Relaxed structures from a DFT study of gaseous InMeBr; name: bromo(methyl)indium

They can include metastable forms and fragments. An ion may have rearranged or come apart. Learned potentials proposed many of the starting structures.

The neutral form of InMeBr (1 Br, 1 C, 3 H and 1 In atoms, doublet), relaxed in ωB97X-D3(BJ):
6
pbc="F F F"
In 0.733 0.11 1.327
C -0.146 0.493 -0.643
H -1.219 0.314 -0.552
H 0.294 -0.229 -1.333
H 0.052 1.511 -0.97
Br 0.286 -2.198 2.173

The cation of InMeBr (1 Br, 1 C, 3 H and 1 In atoms, charge +1, singlet), relaxed in ωB97X-D3(BJ):
6
pbc="F F F"
In 0.25 -0.661 0.93
C -0.197 0.52 -0.729
H -1.282 0.587 -0.812
H 0.232 0.04 -1.607
H 0.243 1.504 -0.568
Br 0.754 -1.99 2.786

The anion of InMeBr (1 Br, 1 C, 3 H and 1 In atoms, charge -1, singlet), relaxed in ωB97X-D3(BJ):
6
pbc="F F F"
In -0.245 -0.791 1.544
C 0.651 0.11 -0.329
H 0.261 -0.413 -1.212
H 0.349 1.162 -0.415
H 1.747 0.054 -0.343
Br -2.763 -0.122 0.755
